Relaxed structures from a DFT study of Er on Si's site in SiC (P63mc)

They can include metastable forms and reference structures, such as a clean host or a free molecule. Learned potentials proposed many of the starting structures, and made any amorphous part.

A periodic cell (C92ErSi91, atomic moments summing to 0.8 μB), relaxed in r2SCAN:
184
Lattice="1.5389 7.9964 10.0772 10.7724 7.9964 0 -9.2335 10.6619 0" pbc="T T T"
Si -1.58 2.751 0.008
Si 0.004 5.337 0.004
Si 3.09 5.35 0.007
Si 6.158 5.332 0.002
Si -3.088 5.366 0.007
Si -4.617 8.005 0.002
Si -1.537 7.997 0.006
Si 1.53 7.997 0.006
Si 4.587 7.997 0.01
Si 7.614 8.005 0.011
Si -3.061 10.656 0.006
Si 0.006 10.658 0.005
Si 3.076 10.658 0.006
Si 6.148 10.67 0.004
Si -4.612 13.333 0.002
Si -1.553 13.302 0.006
Si 1.546 13.311 0.001
Si 4.636 13.303 0.007
Si -0.022 15.919 0.009
Si 3.12 15.922 0.005
C 1.54 2.671 1.892
C 0 5.334 1.894
C 3.081 5.339 1.896
C -4.619 8 1.89
C -1.539 7.996 1.896
C 1.537 7.997 1.896
C 4.612 7.996 1.897
C 7.695 7.996 1.893
C -6.152 10.663 1.893
C -3.073 10.658 1.894
C 0.004 10.661 1.894
C 3.077 10.661 1.895
C 6.157 10.661 1.891
C 9.233 10.668 1.892
C -4.616 13.326 1.891
C -1.542 13.323 1.892
C 1.541 13.329 1.888
C 4.623 13.324 1.893
C 7.692 13.333 1.893
C -3.074 15.993 1.887
C 0.001 15.991 1.893
C 3.083 15.991 1.892
C 1.539 18.659 2.084
Si -1.541 4.447 2.524
Si 1.542 4.443 2.521
Si -3.082 7.111 2.521
Si 0.001 7.11 2.527
Si 3.073 7.112 2.533
Si 6.154 7.106 2.524
Si -4.617 9.776 2.525
Si -1.536 9.774 2.521
Si 1.54 9.771 2.529
Si 4.616 9.774 2.523
Si 7.695 9.775 2.524
Si 10.777 9.771 2.549
Si -6.158 12.439 2.523
Si -3.079 12.435 2.523
Si 0.002 12.441 2.516
Si 3.08 12.441 2.519
Si 6.157 12.437 2.525
Si -4.614 15.103 2.516
Si -1.538 15.101 2.523
Si 1.543 15.106 2.523
Si 4.619 15.103 2.525
Si 3.077 17.775 2.548
Si 0.007 17.771 2.559
C 1.54 4.446 4.415
C 0 7.11 4.426
C 3.073 7.112 4.431
C -4.613 9.774 4.42
C -1.538 9.774 4.413
C 1.539 9.77 4.428
C 4.617 9.775 4.415
C 7.695 9.771 4.419
C -6.157 12.438 4.421
C -3.077 12.437 4.416
C 0.002 12.448 4.407
C 3.077 12.446 4.41
C 6.154 12.436 4.419
C 9.224 12.439 4.414
C -4.609 15.101 4.406
C -1.539 15.103 4.415
C 1.539 15.11 4.418
C 4.618 15.103 4.418
C 7.687 15.103 4.411
C -3.078 17.767 4.412
C -0.018 17.76 4.447
C 3.096 17.761 4.444
C 1.538 20.457 4.445
Si -0.008 5.325 5.027
Si -1.55 7.994 5.024
Si 4.623 7.996 5.035
Si -3.076 10.662 5.04
Si -0.001 10.675 5.022
Si 3.08 10.672 5.034
Si 6.156 10.66 5.044
Si 9.231 10.664 5.049
Si -4.616 13.325 5.037
Si -1.54 13.329 5.037
Si 1.54 13.334 5.039
Si 4.617 13.329 5.041
Si 7.689 13.327 5.041
Si -6.146 15.987 5.025
Si -3.076 15.992 5.038
Si 3.082 15.993 5.05
Si 6.152 15.994 5.04
Si 1.54 18.66 5.035
Si 3.079 21.33 5.049
Si 1.535 7.996 5.071
Si -0.004 15.991 5.052
Si -1.543 18.655 5.051
Si 4.621 18.657 5.05
C -3.075 10.663 6.93
C -0.004 10.694 6.899
C 3.08 10.682 6.91
C 6.154 10.662 6.933
C -4.609 13.322 6.925
C -1.541 13.338 6.924
C 1.54 13.333 6.928
C 4.618 13.333 6.929
C 7.69 13.327 6.931
C 10.753 13.308 6.905
C -6.132 15.976 6.901
C -3.075 15.995 6.926
C 0 15.99 6.937
C 3.074 15.991 6.936
C 6.146 15.996 6.927
C 9.207 15.985 6.903
C -4.601 18.655 6.91
C -1.539 18.658 6.935
C 1.542 18.659 6.932
C 4.621 18.661 6.937
C -0.008 21.319 6.934
C 3.083 21.325 6.937
C 1.531 7.994 7.011
Si -0.071 8.931 7.506
Si 9.231 14.213 7.548
Si -7.691 16.797 7.519
Si 3.137 8.922 7.558
Si 7.692 11.549 7.564
Si -1.546 11.569 7.557
Si 1.542 11.557 7.553
Si 4.62 11.561 7.564
Si -3.079 14.221 7.559
Si 0.001 14.218 7.563
Si 3.079 14.218 7.564
Si 6.153 14.222 7.56
Si -4.613 16.885 7.553
Si -1.538 16.882 7.563
Si 1.537 16.883 7.562
Si 4.609 16.883 7.562
Si 7.677 16.883 7.554
Si -3.07 19.546 7.568
Si 0.002 19.54 7.562
Si 3.079 19.545 7.562
Si 6.159 19.545 7.562
Si 1.532 22.196 7.559
Si 4.629 22.2 7.561
C 10.432 17.102 9.331
C 3.098 24.505 9.341
C 3.295 9.012 9.375
C 9.25 14.223 9.448
C -1.576 11.61 9.452
C 1.54 11.554 9.451
C 4.639 11.594 9.458
C -3.083 14.229 9.454
C 0.003 14.221 9.458
C 3.081 14.22 9.459
C 6.164 14.229 9.455
C -4.617 16.887 9.45
C -1.536 16.878 9.458
C 1.536 16.881 9.458
C 4.601 16.881 9.457
C 7.638 16.89 9.451
C -3.03 19.548 9.461
C 0.009 19.532 9.457
C 3.081 19.537 9.457
C 6.156 19.535 9.456
C -1.534 22.216 9.456
C 1.518 22.158 9.453
C 4.651 22.154 9.454
Er 1.44 7.959 9.922
Si 3.114 10.687 10.075
Si -4.579 18.679 10.075

A periodic cell (C48ErSi47, charge +1, net moment 2 μB), relaxed in HSE06:
96
Lattice="0 0 10.0772 9.2335 5.3309 0 0 10.6619 0" pbc="T T T"
Si 4.624 2.672 0.007
Si 1.574 2.75 0.03
Si 3.076 5.335 0.02
Si 6.078 5.332 0.02
Si 1.584 7.93 0.023
Si 4.611 7.997 0.006
Si 7.657 8.067 0.021
Si 3.167 10.65 0.03
Si 6.156 10.66 0.02
Si 9.23 10.657 0.006
Si 7.653 13.259 0.022
C 1.538 2.671 1.902
C 4.616 2.666 1.888
C 3.076 5.331 1.898
C 6.151 5.328 1.898
C 1.542 7.996 1.9
C 4.617 7.994 1.888
C 7.694 8.001 1.899
C 3.08 10.66 1.903
C 6.152 10.662 1.898
C 9.231 10.665 1.888
C 7.69 13.327 1.899
C -0.001 0.001 2.042
Si 3.078 1.779 2.524
Si 4.611 4.439 2.527
Si 1.533 4.452 2.528
Si 3.081 7.107 2.527
Si 6.154 7.107 2.524
Si 4.62 9.765 2.529
Si 7.694 9.779 2.526
Si 6.148 12.438 2.527
Si 9.231 12.439 2.524
Si 7.701 4.448 2.55
Si 9.23 7.099 2.552
Si 1.528 9.778 2.552
C 3.076 1.777 4.415
C 4.608 4.436 4.412
C 1.536 4.455 4.412
C 3.086 7.104 4.412
C 6.157 7.107 4.415
C 4.625 9.767 4.413
C 7.694 9.784 4.412
C 6.145 12.435 4.412
C 9.232 12.442 4.415
C -0.001 1.795 4.451
C 7.679 4.434 4.45
C 1.553 9.766 4.451
Si 1.542 2.684 5.027
Si 4.614 2.664 5.038
Si 3.078 5.332 5.034
Si 6.14 5.326 5.03
Si 9.232 5.332 5.042
Si 1.55 7.987 5.029
Si 4.621 7.994 5.038
Si 7.69 8.012 5.03
Si 3.094 10.657 5.027
Si 6.155 10.663 5.035
Si 9.232 10.668 5.037
Si 7.681 13.318 5.03
C 1.546 2.695 6.908
C 4.616 2.666 6.929
C 3.076 5.331 6.92
C 6.127 5.324 6.91
C 1.56 7.977 6.909
C 4.616 7.996 6.929
C 7.687 8.026 6.909
C 3.106 10.654 6.908
C 6.154 10.662 6.92
C 9.232 10.663 6.928
C 7.673 13.307 6.91
C -0.001 0.001 7.018
Si 1.611 0.931 7.486
Si 7.619 6.264 7.508
Si 0 8.8 7.503
Si -0.001 3.558 7.55
Si 3.089 3.567 7.553
Si 6.153 3.554 7.55
Si 1.543 6.207 7.554
Si 4.601 6.223 7.556
Si 3.081 8.883 7.551
Si 6.146 8.896 7.556
Si 7.689 11.536 7.555
Si 4.632 11.554 7.552
C 1.896 1.095 9.336
C 7.379 6.408 9.349
C 0.005 8.507 9.345
C 3.111 3.585 9.45
C 1.549 6.179 9.449
C 6.124 8.919 9.45
C 4.655 11.565 9.45
C 6.167 3.561 9.451
C 4.564 6.23 9.451
C 3.071 8.888 9.452
C 9.232 8.877 9.451
C 7.677 11.501 9.451
Er 0.02 10.669 9.849

A periodic cell (C48ErSi47, net moment 1 μB), relaxed in HSE06:
96
Lattice="0 0 10.0772 9.2335 5.3309 0 0 10.6619 0" pbc="T T T"
Si 0.013 5.328 0
Si 3.077 5.319 0.012
Si 6.051 5.316 0.022
Si 4.602 8.006 0.001
Si 7.664 8.101 0.021
Si 6.159 10.671 0.013
Si 4.63 13.323 0.001
C 1.546 2.666 1.895
C 0.007 5.332 1.888
C 3.084 5.328 1.895
C 6.159 5.328 1.898
C 1.548 7.994 1.893
C 4.621 7.995 1.886
C 7.7 8 1.897
C 3.084 10.66 1.895
C 6.16 10.659 1.895
C 4.623 13.323 1.888
C 7.699 13.324 1.893
C 0.004 10.662 2.098
Si 1.542 4.442 2.522
Si 4.612 4.432 2.525
Si 0.008 7.111 2.519
Si 3.081 7.106 2.521
Si 6.156 7.11 2.52
Si 4.619 9.772 2.521
Si 7.701 9.784 2.525
Si 3.08 12.434 2.522
Si 6.159 12.437 2.522
Si 0.012 1.771 2.561
Si 1.538 9.774 2.553
Si 7.708 15.1 2.563
C 4.608 4.435 4.41
C 1.54 4.451 4.412
C 0.004 7.113 4.415
C 3.09 7.104 4.41
C 6.161 7.106 4.412
C 4.626 9.768 4.411
C 7.698 9.788 4.41
C 3.077 12.436 4.418
C 6.15 12.436 4.411
C 0.002 1.801 4.455
C 7.676 4.431 4.455
C 1.558 9.764 4.455
Si 1.546 2.681 5.043
Si 0.005 5.34 5.039
Si 3.078 5.331 5.035
Si 6.139 5.322 5.028
Si 1.555 7.989 5.038
Si 4.622 7.996 5.036
Si 7.696 8.018 5.027
Si 3.093 10.656 5.043
Si 6.156 10.664 5.035
Si 4.615 13.323 5.04
Si 7.686 13.316 5.04
Si 0.002 0.001 5.052
C 1.548 2.687 6.917
C 4.618 2.666 6.931
C 0.002 5.334 6.93
C 3.075 5.33 6.92
C 6.122 5.325 6.904
C 1.557 7.982 6.91
C 4.619 7.997 6.927
C 7.686 8.032 6.903
C 3.1 10.658 6.915
C 6.158 10.667 6.921
C 7.683 13.311 6.913
C 9.226 5.334 7.006
Si 7.627 6.262 7.466
Si 0.006 8.808 7.548
Si 6.16 14.212 7.549
Si 0.008 3.559 7.551
Si 3.087 3.561 7.565
Si 1.546 6.214 7.565
Si 4.598 6.223 7.551
Si 3.079 8.887 7.556
Si 6.146 8.903 7.551
Si 7.695 11.543 7.565
Si 1.603 11.586 7.554
Si 4.628 11.552 7.564
C 7.29 6.465 9.306
C 4.569 6.235 9.449
C 0.021 8.596 9.365
C 6.123 8.922 9.449
C 1.776 11.677 9.372
C 0.011 3.546 9.451
C 3.119 3.58 9.459
C 1.571 6.173 9.458
C 3.077 8.888 9.451
C 7.685 11.502 9.459
C 4.665 11.556 9.458
C 6.182 14.221 9.45
Er 9.12 5.373 9.938
Si 1.591 2.684 10.075
Si 1.557 7.944 10.072
Si 3.119 10.678 10.074
Si 7.706 13.267 10.075

A periodic cell (C48ErSi47, charge -1), relaxed in HSE06:
96
Lattice="0 0 10.0772 9.2335 5.3309 0 0 10.6619 0" pbc="T T T"
Si 3.078 5.332 0.005
Si 6.156 10.663 0.005
C 1.536 2.666 1.887
C 4.619 2.667 1.884
C 3.077 5.332 1.891
C 6.157 5.328 1.887
C 1.54 8.001 1.886
C 4.616 7.997 1.884
C 7.696 7.996 1.887
C 3.077 10.663 1.887
C 6.155 10.663 1.892
C 9.232 10.662 1.884
C 7.695 13.33 1.886
C 0 0.001 2.163
Si 3.075 1.778 2.514
Si 1.536 4.445 2.514
Si 4.614 4.442 2.515
Si 0 7.111 2.515
Si 3.077 7.108 2.515
Si 6.156 7.106 2.514
Si 4.616 9.773 2.515
Si 7.693 9.774 2.514
Si 6.155 12.44 2.514
Si 7.693 4.442 2.572
Si 9.232 7.11 2.573
Si 1.54 9.774 2.572
C 3.074 1.777 4.411
C 4.608 4.437 4.405
C 1.536 4.454 4.405
C 0.001 7.112 4.411
C 3.086 7.104 4.406
C 6.157 7.106 4.411
C 4.624 9.768 4.405
C 7.694 9.783 4.405
C 6.147 12.435 4.404
C 7.671 4.429 4.464
C 9.232 7.136 4.465
C 1.563 9.761 4.465
Si 1.542 2.684 5.04
Si 4.614 2.663 5.036
Si 3.078 5.331 5.03
Si 6.139 5.324 5.041
Si 1.553 7.987 5.041
Si 4.621 7.994 5.036
Si 7.69 8.014 5.041
Si 3.096 10.658 5.041
Si 6.155 10.663 5.032
Si 9.232 10.668 5.036
Si 7.682 13.316 5.04
Si 0 0.001 5.062
C 1.546 2.692 6.908
C 4.617 2.667 6.925
C -0.001 5.33 6.924
C 3.077 5.332 6.915
C 6.128 5.326 6.908
C 1.558 7.976 6.909
C 4.616 7.997 6.925
C 7.685 8.023 6.909
C 3.105 10.658 6.909
C 6.155 10.663 6.916
C 7.677 13.308 6.908
C 0 0.001 6.991
Si 1.6 0.924 7.541
Si 7.634 6.256 7.54
Si 0.002 8.815 7.539
Si 0 3.552 7.553
Si 3.085 3.563 7.561
Si 6.16 3.556 7.552
Si 1.543 6.209 7.561
Si 4.606 6.222 7.562
Si 3.076 8.888 7.553
Si 6.149 8.895 7.563
Si 7.692 11.541 7.562
Si 4.629 11.555 7.562
C 1.819 1.051 9.342
C 7.412 6.385 9.34
C 0.003 8.56 9.34
C 0 3.538 9.449
C 6.173 3.566 9.449
C 3.065 8.894 9.449
C 3.121 3.596 9.454
C 1.557 6.162 9.453
C 4.559 6.235 9.453
C 6.114 8.931 9.454
C 7.68 11.494 9.454
C 4.675 11.568 9.455
Er 9.232 5.331 10.005
Si 1.592 2.7 10.06
Si 4.631 2.675 10.07
Si 0 5.315 10.07
Si 6.098 5.361 10.059
Si 1.545 7.933 10.059
Si 4.602 8.005 10.07
Si 7.641 8.034 10.059
Si 3.134 10.692 10.06
Si 7.692 13.265 10.059

A periodic cell (C48ErSi47, net moment 1 μB), relaxed in HSE06:
96
Lattice="0 0 10.0772 9.2335 5.3309 0 0 10.6619 0" pbc="T T T"
Si 4.633 2.676 0.001
Si 1.575 2.766 0.02
Si 3.07 5.338 0.012
Si 3.181 10.643 0.02
Si 6.157 10.652 0.013
Si 9.219 10.651 -0.001
C 1.531 2.663 1.897
C 4.613 2.664 1.886
C 3.069 5.326 1.895
C 6.147 5.327 1.892
C 1.531 7.992 1.892
C 4.606 7.992 1.886
C 7.686 7.993 1.892
C 3.071 10.658 1.897
C 6.146 10.658 1.894
C 9.223 10.657 1.887
C 7.686 13.324 1.893
C 9.226 5.328 2.109
Si 3.076 1.777 2.52
Si 1.527 4.449 2.524
Si 4.61 4.441 2.52
Si 3.069 7.104 2.52
Si 6.147 7.102 2.519
Si 4.615 9.762 2.524
Si 7.685 9.769 2.521
Si 6.15 12.435 2.52
Si 9.223 12.436 2.519
Si 7.688 4.44 2.558
Si 9.218 7.102 2.566
Si 1.525 9.765 2.566
C 3.071 1.774 4.411
C 4.604 4.436 4.409
C 1.532 4.452 4.409
C 3.079 7.103 4.41
C 6.152 7.104 4.414
C 4.621 9.764 4.41
C 7.689 9.779 4.41
C 6.143 12.434 4.409
C 9.227 12.439 4.414
C 7.672 4.431 4.458
C 9.228 7.128 4.459
C 1.552 9.761 4.459
Si 1.537 2.683 5.028
Si 4.611 2.663 5.034
Si 3.075 5.331 5.032
Si 6.138 5.324 5.039
Si 1.544 7.983 5.041
Si 4.616 7.989 5.038
Si 7.684 8.009 5.04
Si 3.091 10.653 5.027
Si 6.153 10.661 5.032
Si 9.226 10.666 5.038
Si 7.679 13.316 5.039
Si 9.229 5.33 5.058
C 1.545 2.7 6.904
C 4.615 2.665 6.924
C 3.075 5.333 6.917
C 6.129 5.323 6.912
C 1.55 7.976 6.914
C 4.614 7.994 6.927
C 7.681 8.018 6.914
C 3.11 10.651 6.904
C 6.155 10.66 6.917
C 9.229 10.662 6.927
C 7.674 13.309 6.912
C 0.001 0.002 7.009
Si 1.606 0.928 7.464
Si 3.09 3.568 7.549
Si 7.625 6.255 7.546
Si 3.074 8.877 7.55
Si 9.224 8.887 7.55
Si 4.634 11.554 7.549
Si 9.229 14.14 7.547
Si 6.155 3.554 7.556
Si 1.539 6.207 7.562
Si 4.604 6.219 7.563
Si 6.144 8.893 7.562
Si 7.688 11.541 7.563
C 1.954 1.128 9.3
C 3.117 3.586 9.447
C 7.437 6.355 9.364
C 3.056 8.884 9.449
C 9.221 8.866 9.449
C 4.66 11.569 9.446
C 9.222 13.929 9.365
C 6.163 3.559 9.451
C 1.544 6.165 9.456
C 4.56 6.223 9.455
C 6.111 8.92 9.455
C 7.669 11.501 9.456
Er 0.094 0.057 9.941
Si 6.1 5.346 10.073
Si 1.53 7.932 10.074
Si 4.6 7.99 10.076
Si 7.634 8.023 10.074
Si 7.68 13.274 10.073

A periodic cell (C48ErSi47, charge +1, net moment 2 μB), relaxed in DD-RSH-CAM:
96
Lattice="0 0 10.0772 9.2335 5.3309 0 0 10.6619 0" pbc="T T T"
Si 1.574 2.749 0.029
Si 4.623 2.671 0.006
Si 3.079 5.334 0.017
Si 6.079 5.333 0.02
Si 1.585 7.929 0.023
Si 4.612 7.998 0.004
Si 7.657 8.066 0.02
Si 3.167 10.651 0.029
Si 6.156 10.662 0.017
Si 9.23 10.657 0.005
Si 7.652 13.26 0.023
C 1.537 2.668 1.902
C 4.616 2.667 1.887
C 3.076 5.331 1.895
C 6.151 5.331 1.899
C 1.542 7.995 1.9
C 4.616 7.997 1.887
C 7.694 8.002 1.899
C 3.078 10.66 1.902
C 6.153 10.663 1.895
C 9.232 10.662 1.887
C 7.691 13.326 1.9
C 9.232 5.331 2.048
Si 3.079 1.779 2.524
Si 1.535 4.45 2.528
Si 4.611 4.44 2.526
Si 3.082 7.106 2.527
Si 6.152 7.109 2.524
Si 4.62 9.768 2.528
Si 7.693 9.78 2.526
Si 6.148 12.438 2.527
Si 9.231 12.436 2.524
Si 7.698 4.447 2.551
Si 9.228 7.099 2.552
Si 1.528 9.776 2.553
C 3.074 1.776 4.415
C 4.607 4.437 4.411
C 1.536 4.454 4.412
C 3.087 7.105 4.412
C 6.158 7.107 4.416
C 4.624 9.767 4.412
C 7.695 9.785 4.412
C 6.145 12.436 4.412
C 9.232 12.443 4.416
C 7.679 4.435 4.451
C 9.232 7.125 4.451
C 1.551 9.765 4.452
Si 1.54 2.683 5.027
Si 4.612 2.664 5.037
Si -0.001 5.337 5.038
Si 3.078 5.332 5.033
Si 6.14 5.326 5.03
Si 9.232 5.331 5.047
Si 1.552 7.986 5.03
Si 4.621 7.994 5.038
Si 7.691 8.014 5.03
Si 3.093 10.656 5.027
Si 6.155 10.663 5.033
Si 7.681 13.318 5.03
C 1.545 2.696 6.907
C 4.614 2.665 6.928
C -0.001 5.334 6.929
C 3.077 5.331 6.918
C 6.126 5.323 6.91
C 1.561 7.976 6.909
C 4.619 7.996 6.929
C 7.688 8.026 6.909
C 3.107 10.653 6.907
C 6.154 10.663 6.918
C 7.671 13.307 6.909
C 9.232 5.331 7.028
Si 1.614 0.933 7.484
Si 7.615 6.266 7.508
Si 0 8.795 7.501
Si 3.083 8.882 7.549
Si 9.232 8.891 7.549
Si 3.088 3.567 7.553
Si 6.152 3.553 7.55
Si 1.545 6.207 7.555
Si 4.602 6.222 7.557
Si 6.148 8.898 7.557
Si 7.688 11.536 7.556
Si 4.632 11.554 7.553
C 1.892 1.092 9.335
C 7.381 6.407 9.35
C 0.005 8.506 9.345
C 1.551 6.179 9.45
C 4.655 11.565 9.45
C 3.11 3.585 9.451
C 6.167 3.562 9.451
C 4.566 6.23 9.453
C 3.07 8.889 9.451
C 6.125 8.921 9.451
C 9.232 8.876 9.451
C 7.679 11.502 9.452
Er 0.017 10.666 9.857

A periodic cell (C48ErSi47, net moment 1 μB), relaxed in DD-RSH-CAM:
96
Lattice="0 0 10.0772 9.2335 5.3309 0 0 10.6619 0" pbc="T T T"
Si 0.012 5.327 0
Si 3.076 5.32 0.011
Si 6.05 5.317 0.021
Si 4.602 8.006 0.001
Si 7.663 8.101 0.02
Si 6.159 10.672 0.012
Si 4.63 13.323 0.001
C 1.546 2.666 1.895
C 0.007 5.332 1.887
C 3.084 5.329 1.894
C 6.16 5.327 1.897
C 1.549 7.995 1.893
C 4.622 7.995 1.886
C 7.702 7.999 1.897
C 3.084 10.659 1.895
C 6.16 10.659 1.895
C 4.623 13.323 1.888
C 7.699 13.324 1.893
C 0.005 10.661 2.103
Si 1.542 4.442 2.522
Si 4.612 4.432 2.524
Si 0.008 7.111 2.52
Si 3.082 7.106 2.521
Si 6.156 7.109 2.52
Si 4.619 9.771 2.521
Si 7.701 9.784 2.525
Si 3.08 12.433 2.522
Si 6.159 12.437 2.522
Si 0.012 1.771 2.563
Si 1.54 9.774 2.555
Si 7.707 15.098 2.565
C 4.608 4.434 4.409
C 1.539 4.451 4.411
C 0.004 7.113 4.415
C 3.09 7.104 4.41
C 6.162 7.106 4.412
C 4.626 9.768 4.411
C 7.698 9.788 4.41
C 3.077 12.436 4.418
C 6.149 12.436 4.411
C 0.002 1.802 4.456
C 7.675 4.431 4.456
C 1.559 9.764 4.457
Si 1.546 2.682 5.043
Si 0.005 5.34 5.039
Si 3.078 5.331 5.034
Si 6.138 5.322 5.028
Si 1.555 7.988 5.039
Si 4.623 7.995 5.036
Si 7.696 8.019 5.027
Si 3.094 10.656 5.043
Si 6.156 10.664 5.034
Si 4.614 13.322 5.04
Si 7.686 13.316 5.04
Si 0.002 0.001 5.052
C 1.548 2.687 6.917
C 4.617 2.665 6.931
C 0.002 5.334 6.93
C 3.075 5.329 6.92
C 6.121 5.324 6.903
C 1.558 7.982 6.911
C 4.619 7.997 6.927
C 7.686 8.033 6.902
C 3.1 10.657 6.915
C 6.157 10.667 6.92
C 7.682 13.31 6.913
C 9.227 5.335 7.007
Si 7.627 6.262 7.465
Si 0.006 8.809 7.548
Si 6.16 14.212 7.549
Si 0.007 3.558 7.551
Si 3.087 3.561 7.565
Si 1.546 6.214 7.565
Si 4.598 6.223 7.551
Si 3.079 8.887 7.556
Si 6.146 8.902 7.551
Si 7.695 11.543 7.565
Si 1.603 11.586 7.553
Si 4.628 11.552 7.564
C 7.285 6.466 9.303
C 4.566 6.236 9.449
C 0.02 8.595 9.365
C 6.122 8.923 9.449
C 1.779 11.678 9.371
C 6.183 14.222 9.45
C 0.011 3.544 9.451
C 3.12 3.581 9.459
C 1.569 6.173 9.458
C 3.077 8.889 9.451
C 7.686 11.502 9.459
C 4.665 11.556 9.458
Er 9.119 5.377 9.941
Si 1.592 2.684 10.075
Si 1.557 7.945 10.072
Si 3.121 10.677 10.075
Si 7.707 13.267 10.075

A periodic cell (C48ErSi47, charge -1), relaxed in DD-RSH-CAM:
96
Lattice="0 0 10.0772 9.2335 5.3309 0 0 10.6619 0" pbc="T T T"
Si 3.078 5.332 0.005
Si 6.156 10.663 0.005
C 1.536 2.666 1.887
C 4.619 2.667 1.883
C 3.077 5.332 1.891
C 6.157 5.329 1.886
C 1.54 8.001 1.886
C 4.615 7.997 1.884
C 7.696 7.995 1.886
C 3.076 10.663 1.887
C 6.155 10.662 1.891
C 9.232 10.662 1.883
C 7.696 13.33 1.886
C 0 0.001 2.172
Si 3.075 1.778 2.515
Si 1.536 4.444 2.514
Si 4.614 4.442 2.514
Si 0 7.11 2.515
Si 3.076 7.108 2.515
Si 6.155 7.106 2.515
Si 4.616 9.773 2.514
Si 7.693 9.773 2.514
Si 6.155 12.44 2.514
Si 7.692 4.441 2.575
Si 9.232 7.111 2.575
Si 1.54 9.774 2.575
C 3.074 1.777 4.412
C 4.607 4.436 4.405
C 1.536 4.454 4.405
C 0.001 7.112 4.412
C 3.086 7.104 4.405
C 6.157 7.106 4.412
C 4.625 9.768 4.405
C 7.693 9.783 4.405
C 6.147 12.435 4.404
C 7.67 4.429 4.466
C 9.232 7.137 4.467
C 1.564 9.761 4.467
Si 1.542 2.685 5.04
Si 4.614 2.663 5.036
Si 3.078 5.331 5.03
Si 6.138 5.324 5.041
Si 1.553 7.986 5.041
Si 4.621 7.994 5.036
Si 7.689 8.015 5.041
Si 3.096 10.658 5.041
Si 6.155 10.663 5.032
Si 9.232 10.668 5.035
Si 7.681 13.316 5.04
Si 0 0.001 5.062
C 1.547 2.693 6.908
C 4.617 2.667 6.925
C -0.001 5.33 6.924
C 3.077 5.332 6.915
C 6.128 5.326 6.908
C 1.558 7.975 6.909
C 4.616 7.997 6.925
C 7.684 8.024 6.908
C 3.106 10.658 6.909
C 6.155 10.663 6.916
C 7.677 13.307 6.908
C -0.001 0.001 6.992
Si 1.601 0.925 7.539
Si 7.632 6.256 7.538
Si 0.002 8.814 7.538
Si 0 3.552 7.552
Si 3.086 3.563 7.562
Si 6.16 3.556 7.552
Si 1.543 6.208 7.561
Si 4.606 6.222 7.562
Si 3.076 8.888 7.552
Si 6.148 8.895 7.563
Si 7.692 11.54 7.562
Si 4.629 11.555 7.562
C 1.826 1.055 9.339
C 7.405 6.389 9.337
C 0.004 8.552 9.338
C 0 3.537 9.449
C 6.175 3.566 9.449
C 3.064 8.895 9.448
C 3.123 3.597 9.454
C 1.557 6.16 9.454
C 4.557 6.236 9.454
C 6.113 8.932 9.454
C 7.68 11.493 9.454
C 4.676 11.569 9.455
Er 9.232 5.331 10.008
Si 1.594 2.702 10.06
Si 4.632 2.676 10.07
Si 0 5.314 10.069
Si 6.095 5.362 10.059
Si 1.546 7.93 10.059
Si 4.601 8.005 10.07
Si 7.639 8.036 10.059
Si 3.136 10.692 10.059
Si 7.691 13.263 10.058

A periodic cell (C48ErSi47, net moment 1 μB), relaxed in DD-RSH-CAM:
96
Lattice="0 0 10.0772 9.2335 5.3309 0 0 10.6619 0" pbc="T T T"
Si 4.629 2.674 0
Si 1.575 2.764 0.019
Si 3.071 5.34 0.01
Si 3.179 10.643 0.019
Si 6.159 10.653 0.011
C 1.529 2.663 1.896
C 4.61 2.663 1.885
C 3.07 5.327 1.893
C 6.145 5.326 1.893
C 1.533 7.991 1.892
C 4.609 7.992 1.886
C 7.686 7.995 1.892
C 3.07 10.655 1.896
C 6.147 10.659 1.893
C 9.224 10.659 1.886
C 7.684 13.323 1.893
C 9.224 5.327 2.108
Si 3.074 1.776 2.518
Si 1.528 4.449 2.523
Si 4.608 4.439 2.52
Si 3.071 7.104 2.52
Si 6.148 7.101 2.521
Si 4.616 9.762 2.523
Si 7.686 9.772 2.52
Si 6.147 12.435 2.52
Si 9.222 12.438 2.521
Si 7.687 4.439 2.556
Si 9.216 7.1 2.565
Si 1.522 9.764 2.565
C 3.069 1.773 4.411
C 4.603 4.435 4.409
C 1.532 4.455 4.408
C 3.081 7.103 4.41
C 6.153 7.103 4.416
C 4.623 9.763 4.408
C 7.691 9.78 4.41
C 6.141 12.433 4.409
C 9.227 12.441 4.416
C 7.67 4.429 4.456
C 9.227 7.13 4.457
C 1.554 9.759 4.457
Si 1.536 2.686 5.026
Si 4.61 2.663 5.035
Si 3.075 5.331 5.033
Si 6.136 5.322 5.04
Si 1.546 7.982 5.042
Si 4.617 7.989 5.039
Si 7.685 8.011 5.042
Si 3.093 10.65 5.026
Si 6.154 10.661 5.033
Si 9.227 10.667 5.039
Si 7.677 13.317 5.04
Si 9.228 5.329 5.052
C 1.545 2.699 6.901
C 4.612 2.664 6.925
C 3.075 5.332 6.918
C 6.129 5.323 6.912
C 1.55 7.977 6.915
C 4.614 7.994 6.929
C 7.682 8.018 6.915
C 3.109 10.652 6.901
C 6.154 10.661 6.918
C 9.229 10.662 6.929
C 7.674 13.31 6.912
C 0.001 0.002 7.005
Si 1.606 0.928 7.465
Si 7.625 6.255 7.547
Si 3.075 8.878 7.549
Si 9.226 8.886 7.549
Si 9.229 14.14 7.548
Si 3.087 3.567 7.551
Si 6.154 3.554 7.555
Si 1.54 6.208 7.563
Si 4.605 6.219 7.564
Si 6.145 8.893 7.563
Si 7.687 11.541 7.564
Si 4.632 11.553 7.551
C 1.949 1.125 9.302
C 3.115 3.588 9.449
C 7.439 6.355 9.364
C 3.057 8.883 9.449
C 9.222 8.868 9.449
C 4.661 11.566 9.449
C 9.222 13.931 9.365
C 6.159 3.557 9.45
C 1.547 6.167 9.457
C 4.564 6.222 9.457
C 6.114 8.921 9.457
C 7.67 11.505 9.458
Er 0.096 0.058 9.943
Si 6.103 5.344 10.072
Si 1.53 7.934 10.073
Si 4.603 7.99 10.075
Si 7.636 8.022 10.074
Si 9.22 10.654 10.076
Si 7.68 13.278 10.072
